Relaxed surfaces of MoB2O6 (Pnma)

Miller indices refer to the conventional cell with roughly a = 7.7 Å, b = 13.5 Å, c = 4.3 Å. A slab's termination, or an adsorbate's site, needn't be the most stable one. Unless it was free, the lattice is the bulk crystal's, which may come from another functional.

A (011) slab (24 B, 12 Mo and 72 O atoms), relaxed in r2SCAN:
108
Lattice="7.6669 0 0 0 14.2248 0 0 0 26.6603" pbc="T T F"
O 4.238 2.1 7.391
O 7.262 9.212 7.391
O 0.737 5.822 8.013
O 3.097 12.935 8.013
B 7.088 5.784 8.409
O 2.747 7.046 8.442
B 4.413 12.897 8.409
O 1.086 14.159 8.442
O 6.375 4.609 8.484
O 5.126 11.721 8.484
O 6.448 6.933 8.748
O 5.052 14.046 8.748
B 1.848 6.044 8.758
B 1.986 13.157 8.758
Mo 4.496 1.629 8.968
O 6.71 1.653 9.037
Mo 7.004 8.742 8.968
O 4.79 8.766 9.037
O 1.18 3.208 9.475
O 2.654 10.321 9.475
O 2.885 1.338 9.597
Mo 0.676 1.391 9.561
O 0.949 8.45 9.597
Mo 3.158 8.503 9.561
B 5.86 4.234 9.692
B 5.64 11.347 9.692
O 4.886 3.291 9.809
O 6.614 10.404 9.809
O 2.133 5.331 9.891
O 1.701 12.443 9.891
B 1.707 4.122 10.346
B 2.127 11.235 10.346
O 6.396 4.866 10.793
O 5.104 11.979 10.793
O 0.542 0.901 11.175
O 3.292 8.013 11.175
O 4.834 0.862 11.478
O 6.667 7.975 11.478
O 1.778 3.794 11.67
O 2.056 10.906 11.67
B 6.297 4.692 12.145
B 5.203 11.804 12.145
O 5.632 3.615 12.644
O 2.849 5.71 12.601
O 5.868 10.727 12.644
O 0.984 12.823 12.601
B 2.206 4.522 12.746
B 1.628 11.635 12.746
O 6.938 5.602 12.935
O 4.562 12.714 12.935
Mo 4.46 0.383 13.052
O 2.72 0.471 13.136
Mo 7.041 7.496 13.052
O 1.114 7.583 13.136
O 6.553 0.078 13.524
O 4.947 7.191 13.524
Mo 0.626 0.165 13.609
Mo 3.207 7.278 13.609
O 0.729 2.06 13.725
O 3.105 9.172 13.725
B 5.461 3.139 13.914
B 6.039 10.251 13.914
O 2.035 4.046 14.016
O 1.799 11.159 14.016
O 4.818 1.951 14.059
O 6.683 9.063 14.059
B 1.37 2.969 14.515
B 2.464 10.082 14.515
O 5.889 3.868 14.991
O 5.611 10.98 14.991
O 2.833 6.799 15.182
O 1 13.911 15.182
O 7.125 6.761 15.485
O 4.375 13.873 15.485
O 1.27 2.795 15.867
O 2.563 9.907 15.867
B 5.96 3.539 16.314
B 5.54 10.652 16.314
O 5.534 2.33 16.77
O 5.966 9.443 16.77
O 2.781 4.37 16.851
O 1.052 11.483 16.851
B 1.807 3.427 16.968
B 2.027 10.539 16.968
O 4.782 6.324 17.063
Mo 6.991 6.271 17.099
Mo 4.509 13.383 17.099
O 6.718 13.436 17.063
O 6.487 4.453 17.185
O 5.013 11.565 17.185
O 0.957 6.008 17.623
O 2.877 13.12 17.623
Mo 3.171 6.032 17.692
Mo 0.663 13.144 17.692
O 1.219 0.728 17.912
B 5.819 1.617 17.902
O 2.615 7.84 17.912
B 5.681 8.73 17.902
O 4.919 0.615 18.218
O 1.292 3.052 18.176
O 6.581 7.727 18.218
O 2.541 10.165 18.176
B 0.579 1.877 18.251
B 3.254 8.989 18.251
O 6.93 1.839 18.648
O 4.57 8.951 18.648
O 3.429 5.562 19.269
O 0.405 12.674 19.269

A (100) slab (16 B, 8 Mo and 48 O atoms), relaxed in r2SCAN:
72
Lattice="4.3212 0 0 0 13.5526 0 0 0 32.3229" pbc="T T F"
O 1.08 10.164 7.113
Mo 1.338 10.164 8.765
O 3.035 10.164 8.939
O 0.885 8.343 9.213
O 0.885 11.986 9.213
B 1.375 7.343 9.953
B 1.375 12.986 9.953
O 2.735 7.222 10.131
O 2.735 13.107 10.131
O 0.582 0.414 10.524
B 3.554 0.551 10.502
B 3.554 6.226 10.502
O 0.582 6.362 10.524
O 3.052 1.807 10.865
O 3.052 4.969 10.865
O 1.049 10.164 11.112
O 0.904 3.388 11.625
Mo 3.538 3.388 11.682
Mo 0.749 10.164 12.795
O 3.381 10.164 12.932
O 1.2 8.343 13.148
O 1.2 11.986 13.148
O 3.145 3.388 13.366
O 3.681 6.998 13.688
B 0.719 7.199 13.687
B 0.719 13.13 13.687
O 3.681 13.331 13.688
O 1.52 0.557 14.206
O 1.52 6.219 14.206
B 2.873 0.635 14.371
B 2.873 6.141 14.371
O 1.07 10.164 15.004
O 3.349 1.584 15.238
O 3.349 5.192 15.238
O 1.23 3.388 15.52
Mo 2.919 3.388 15.628
Mo 1.402 10.164 16.695
O 3.091 10.164 16.803
O 0.972 8.36 17.085
O 0.972 11.969 17.085
O 3.251 3.388 17.319
B 1.448 7.412 17.951
B 1.448 12.917 17.951
O 2.802 7.334 18.117
O 2.802 12.995 18.117
O 0.64 0.222 18.635
B 3.603 0.423 18.636
B 3.603 6.354 18.636
O 0.64 6.555 18.635
O 1.176 10.164 18.957
O 3.121 1.567 19.175
O 3.121 5.21 19.175
O 0.941 3.388 19.391
Mo 3.573 3.388 19.528
Mo 0.784 10.164 20.641
O 3.417 10.164 20.698
O 3.272 3.388 21.21
O 1.269 8.583 21.458
O 1.269 11.745 21.458
O 3.74 7.191 21.799
B 0.767 7.327 21.821
B 0.767 13.002 21.821
O 3.74 13.138 21.799
O 1.586 0.445 22.192
O 1.586 6.331 22.192
B 2.946 0.566 22.369
B 2.946 6.21 22.369
O 3.436 1.567 23.11
O 3.436 5.21 23.11
O 1.286 3.388 23.384
Mo 2.983 3.388 23.558
O 3.242 3.388 25.21

A (010) slab (16 B, 8 Mo and 48 O atoms), relaxed in r2SCAN with the first 32 atoms held:
72
Lattice="7.6669 0 0 0 8.6425 0 0 0 28.1326" pbc="T T F"
O 4.418 0.938 12.247
O 0.585 1.222 12.247
Mo 0.505 2.909 12.247
O 2.629 3.217 12.247
O 6.462 3.265 12.247
Mo 4.339 3.573 12.247
O 4.418 5.259 12.247
O 0.585 5.544 12.247
Mo 0.505 7.23 12.247
O 2.629 7.538 12.247
O 6.462 7.586 12.247
Mo 4.339 7.895 12.247
O 4.663 3.144 14.066
O 0.83 3.338 14.066
O 4.663 7.465 14.066
O 0.83 7.659 14.066
B 1.571 2.86 15.11
B 5.404 3.622 15.11
B 1.571 7.181 15.11
B 5.404 7.943 15.11
O 5.53 0.657 15.217
O 1.696 1.503 15.217
O 5.53 4.979 15.217
O 1.696 5.824 15.217
O 5.971 2.818 16.054
O 2.137 3.664 16.054
O 5.971 7.139 16.054
O 2.137 7.985 16.054
B 2.263 0.699 16.16
B 6.096 1.461 16.16
B 2.263 5.021 16.16
B 6.096 5.782 16.16
O 7.375 0.81 7.999
O 3.542 5.672 7.999
O 5.349 7.161 8.238
O 1.515 7.964 8.238
B 0.984 0.589 8.412
B 4.817 5.893 8.412
B 6.315 1.421 8.601
O 6.2 2.776 8.57
O 2.367 3.705 8.57
B 2.482 5.061 8.601
O 1.746 1.531 9.007
O 5.579 4.951 9.007
O 5.381 0.688 9.256
B 1.634 2.849 9.34
B 5.467 3.632 9.34
O 1.547 5.794 9.256
B 1.313 7.131 9.285
B 5.147 7.993 9.285
O 0.873 3.24 10.412
O 4.707 3.242 10.412
O 4.603 7.456 10.431
O 0.77 7.668 10.431
O 6.875 1.011 17.191
O 2.903 1.215 17.25
O 6.736 5.266 17.25
O 3.042 5.47 17.191
O 4.809 0.279 18.672
O 0.975 6.203 18.672
O 0.979 0.588 19.029
Mo 6.513 0.576 19.006
Mo 2.68 5.906 19.006
O 4.813 5.894 19.029
Mo 2.741 0.644 19.059
Mo 6.574 5.838 19.059
O 6.792 7.545 19.839
O 2.958 7.579 19.839
O 3.119 1.847 20.148
O 6.452 1.832 20.1
O 6.953 4.635 20.148
O 2.619 4.65 20.1

A (101) slab (24 B, 12 Mo and 72 O atoms), relaxed in r2SCAN:
108
Lattice="8.8009 0 0 0 13.5526 0 0 0 28.9799" pbc="T T F"
O 6.178 3.388 7.141
O 3.085 3.388 7.801
O 0.439 3.388 8.46
Mo 7.099 3.388 8.536
O 7.614 1.528 8.572
O 7.614 5.248 8.572
Mo 2.067 3.388 9.113
B 7.77 0.632 9.55
O 2.027 1.534 9.578
O 2.027 5.242 9.578
B 7.77 6.144 9.55
O 6.053 3.388 9.906
O 0.154 0.084 9.968
O 0.154 6.692 9.968
O 6.635 0.225 10.234
B 1.455 0.464 10.159
B 1.455 6.312 10.159
O 6.635 6.551 10.234
O 3.18 3.388 10.889
O 2.195 7.135 11.007
O 7.241 8.696 10.998
O 7.241 11.633 10.998
O 2.195 13.194 11.007
B 6.528 7.499 11.17
B 6.528 12.83 11.17
O 3.665 10.164 11.535
Mo 7.753 10.164 11.944
O 4.863 1.54 12.02
O 0.156 3.388 11.983
O 4.863 5.236 12.02
Mo 4.418 3.388 12.125
O 0.679 10.164 12.166
B 1.797 7.319 12.292
O 5.792 7.407 12.303
O 5.792 12.921 12.303
B 1.797 13.01 12.292
O 0.905 0.376 12.791
B 5.124 0.47 12.8
O 6.396 3.388 12.809
B 5.124 6.307 12.8
O 0.905 6.4 12.791
Mo 2.785 10.164 12.953
O 2.286 8.338 13.063
O 2.286 11.991 13.063
Mo 8.041 3.388 13.39
O 6.99 10.164 13.447
O 3.581 3.388 13.589
B 0.134 0.505 13.909
O 8.069 1.559 13.944
O 8.069 5.217 13.944
B 0.134 6.271 13.909
O 4.677 0.447 14.091
O 4.677 6.329 14.091
O 3.992 10.164 14.217
O 0.88 3.388 14.763
O 0.195 7.223 14.888
O 0.195 13.106 14.888
O 5.603 8.336 15.036
O 5.603 11.993 15.036
B 4.737 7.281 15.071
B 4.737 13.047 15.071
O 1.291 10.164 15.39
O 6.682 3.388 15.533
Mo 5.631 10.164 15.59
O 2.585 1.561 15.917
O 2.585 5.215 15.917
Mo 2.086 3.388 16.027
O 3.967 7.152 16.189
B 8.548 7.246 16.18
O 7.277 10.164 16.171
B 8.548 13.083 16.18
O 3.967 13.176 16.189
B 3.074 0.543 16.688
O 7.88 0.631 16.677
O 7.88 6.145 16.677
B 3.074 6.234 16.688
O 4.192 3.388 16.814
Mo 0.454 10.164 16.855
Mo 5.919 3.388 17.036
O 0.009 8.316 16.96
O 4.715 10.164 16.997
O 0.009 12.013 16.96
O 1.207 3.388 17.445
B 7.144 0.722 17.81
B 7.144 6.054 17.81
O 2.676 0.359 17.973
O 6.431 1.92 17.981
O 6.431 4.857 17.981
O 2.676 6.418 17.973
O 1.691 10.164 18.091
O 7.037 7.001 18.746
O 7.037 13.328 18.746
B 3.417 7.241 18.821
B 3.417 13.088 18.821
O 4.717 6.86 19.012
O 4.717 13.469 19.012
O 7.619 10.164 19.074
B 5.903 7.408 19.43
O 2.844 8.311 19.402
O 2.844 12.018 19.402
B 5.903 12.921 19.43
Mo 2.804 10.164 19.867
O 6.058 8.304 20.408
Mo 6.573 10.164 20.444
O 6.058 12.024 20.408
O 4.432 10.164 20.52
O 1.786 10.164 21.179
O 7.494 10.164 21.839

A (001) slab (24 B, 12 Mo and 72 O atoms), relaxed in r2SCAN:
108
Lattice="7.6669 0 0 0 13.5526 0 0 0 29.4201" pbc="T T F"
O 4.686 3.388 7.05
O 7.081 3.388 8.546
Mo 4.85 3.388 8.708
O 1.423 1.595 8.916
O 1.423 5.182 8.916
O 3.429 0.315 9.031
O 3.429 6.461 9.031
O 5.358 1.659 9.288
Mo 0.957 3.388 9.325
O 3.19 3.388 9.278
O 5.358 5.118 9.288
B 4.739 0.447 9.395
B 4.739 6.33 9.395
B 2.278 0.77 9.598
B 2.278 6.006 9.598
O 7.391 10.164 9.634
O 5.476 7.393 9.859
O 5.476 12.936 9.859
O 1.933 0.456 10.889
O 1.933 6.32 10.889
O 0.68 3.388 10.988
B 5.887 7.43 11.157
O 2.926 8.445 11.25
O 2.926 11.884 11.25
B 5.887 12.898 11.157
Mo 7.203 10.164 11.289
O 4.996 10.164 11.42
O 6.804 8.331 11.596
O 6.804 11.998 11.596
O 4.733 3.388 11.675
B 2.313 7.315 11.732
B 2.313 13.014 11.732
O 1.175 10.164 11.92
Mo 3.322 10.164 11.922
O 5.317 0.273 12.002
O 5.317 6.503 12.002
O 2.121 7.22 13.081
O 2.121 13.108 13.081
Mo 4.428 3.388 13.323
B 5.343 0.475 13.354
O 0.872 1.577 13.395
O 2.679 3.388 13.423
O 0.872 5.199 13.395
B 5.343 6.301 13.354
O 3.396 10.164 13.607
O 6.551 3.388 13.744
O 4.691 1.575 13.826
O 4.691 5.201 13.826
O 6.792 10.164 13.835
B 1.583 0.52 13.886
Mo 0.616 3.388 13.92
B 1.583 6.257 13.886
O 5.952 7.205 14.174
O 5.952 13.124 14.174
O 1.715 0.429 15.246
O 1.715 6.347 15.246
B 6.084 7.296 15.534
Mo 7.051 10.164 15.5
B 6.084 13.033 15.534
O 0.875 3.388 15.585
O 2.976 8.351 15.594
O 2.976 11.977 15.594
O 1.116 10.164 15.676
O 4.271 3.388 15.813
O 6.795 8.354 16.025
O 4.988 10.164 15.997
O 6.795 11.975 16.025
B 2.324 7.252 16.067
Mo 3.239 10.164 16.097
B 2.324 13.077 16.067
O 5.546 0.444 16.339
O 5.546 6.332 16.339
O 2.35 7.049 17.418
O 2.35 13.279 17.418
Mo 4.345 3.388 17.498
O 6.492 3.388 17.5
B 5.354 0.538 17.688
B 5.354 6.238 17.688
O 2.934 10.164 17.745
O 0.863 1.555 17.825
O 0.863 5.221 17.825
O 2.671 3.388 18
Mo 0.464 3.388 18.131
O 4.741 1.669 18.17
O 4.741 5.107 18.17
B 1.78 0.654 18.263
B 1.78 6.122 18.263
O 6.987 10.164 18.432
O 5.733 7.233 18.531
O 5.733 13.096 18.531
O 2.191 0.617 19.561
O 2.191 6.16 19.561
O 0.276 3.388 19.786
B 5.389 7.547 19.822
B 5.389 12.782 19.822
B 2.928 7.223 20.025
B 2.928 13.106 20.025
O 2.309 8.435 20.133
O 4.477 10.164 20.143
Mo 6.71 10.164 20.095
O 2.309 11.894 20.133
O 4.238 7.091 20.389
O 4.238 13.238 20.389
O 6.244 8.371 20.504
O 6.244 11.958 20.504
Mo 2.817 10.164 20.712
O 0.586 10.164 20.874
O 2.98 10.164 22.37

A (121) slab (32 B, 16 Mo and 96 O atoms), relaxed in r2SCAN:
144
Lattice="8.8009 0 0 4.2435 15.5035 0 0 0 28.7245" pbc="T T F"
O 9.88 5.234 7.713
O 7.962 14.489 7.882
O 4.154 2.299 8.294
O 5.801 6.946 8.43
O 9.452 12.223 8.386
O 9.05 7.883 8.544
B 9.55 10.872 8.605
B 4.914 3.395 8.668
O 8.409 10.157 8.725
O 10.754 10.235 8.749
O 4.369 4.614 8.815
O 6.235 3.18 9.006
Mo 10 6.318 8.989
O 4.443 14.522 9.072
B 8.397 8.872 9.219
B 3.162 10.669 9.22
Mo 8.813 13.79 9.153
B 3.677 1.575 9.33
O 2.926 6.677 9.343
O 3.371 12.012 9.36
O 4.128 9.745 9.517
Mo 4.958 6.247 9.688
O 10.611 14.234 9.764
O 4.455 0.496 9.864
O 2.59 1.966 10.005
B 6.748 2.76 10.181
Mo 12.338 13.687 10.176
O 9.212 5.642 10.382
O 7.785 8.6 10.405
O 7.74 13.252 10.377
B 3.933 8.915 10.599
O 7.848 3.364 10.704
O 6.183 5.507 10.708
O 4.681 7.806 10.808
B 5.252 0.803 10.987
O 6.195 1.761 10.965
O 0.931 0.851 11.17
B 1.949 1.748 11.201
O 6.983 10.709 11.227
O 5.08 12.764 11.173
B 7.244 9.373 11.4
O 2.969 9.379 11.466
O 12.377 14.764 11.716
O 3.422 4.876 11.784
Mo 7.905 4.758 11.988
O 4.93 0.122 12.11
B 0.158 0.278 12.129
Mo 6.421 12.232 12.203
O 10.861 12.276 12.159
O 2.355 2.405 12.314
O 7.824 6.591 12.468
B 11.035 8.896 12.506
O 6.916 8.804 12.591
O 9.456 4.34 12.697
O 2.386 7.604 12.908
O 6.875 13.947 12.912
B 6.914 7.485 12.955
O 10.113 9.758 13.042
Mo 2.699 4.121 13.102
O 6.804 4.108 13.112
O 8.355 11.859 13.074
B 4.861 0.547 13.413
O 0.226 0.686 13.425
O 5.606 11.539 13.5
Mo 10.039 11.601 13.476
O 5.611 1.574 13.885
O 6.043 7.031 13.9
B 10.644 6.914 13.961
O 4.02 3.567 14.11
B 7.332 14.406 14.119
O 2.281 5.637 14.164
O 8.267 15.389 14.262
O 11.762 14.676 14.408
O 4.704 8.924 14.506
B 8.453 0.155 14.551
O 11.766 10.995 14.56
B 5.141 7.647 14.709
O 9.742 7.53 14.769
O 10.174 12.987 14.785
O 1.378 3.022 15.17
Mo 5.746 2.96 15.194
O 6.759 13.875 15.245
B 10.924 14.014 15.257
O 7.43 2.702 15.596
O 5.673 4.803 15.628
Mo 4.285 10.44 15.568
O 8.981 10.453 15.558
B 8.871 7.076 15.714
O 8.91 0.614 15.758
O 4.599 6.957 15.762
O 6.329 10.221 15.973
O 8.87 5.757 16.079
B 4.75 5.665 16.164
O 7.961 7.97 16.202
O 4.629 12.157 16.356
O 4.924 2.285 16.511
Mo 9.365 2.329 16.467
B 6.826 14.283 16.541
O 10.856 14.439 16.56
Mo 7.88 9.803 16.681
O 3.562 9.685 16.886
O 7.652 15.3 16.953
O 4.016 5.183 17.204
B 8.541 5.188 17.27
O 8.802 3.852 17.443
O 1.905 1.797 17.497
B 5.036 12.813 17.468
O 6.053 13.71 17.5
O 9.591 12.8 17.705
B 10.533 13.759 17.683
O 2.304 6.755 17.862
O 9.603 9.054 17.962
O 7.937 11.197 17.966
B 3.051 5.646 18.071
O 8.046 1.309 18.293
O 8 5.962 18.264
O 6.574 8.92 18.288
Mo 3.447 0.874 18.494
B 9.037 11.801 18.489
O 4.394 12.596 18.665
O 11.33 14.065 18.806
O 5.174 0.327 18.906
Mo 10.827 8.314 18.982
O 2.857 4.816 19.153
O 3.614 2.549 19.31
O 4.059 7.884 19.327
B 12.108 12.986 19.34
B 3.823 3.892 19.45
Mo 6.973 0.771 19.517
B 7.388 5.689 19.451
O 2.541 0.039 19.598
Mo 5.785 8.243 19.681
O 9.55 11.381 19.664
O 5.031 4.326 19.92
O 7.376 4.404 19.945
O 11.416 9.947 19.855
B 10.871 11.166 20.002
B 6.235 3.689 20.065
O 6.736 6.678 20.126
O 9.984 7.615 20.24
O 6.334 2.338 20.284
O 11.631 12.262 20.376
O 7.823 0.072 20.788
O 5.905 9.327 20.957
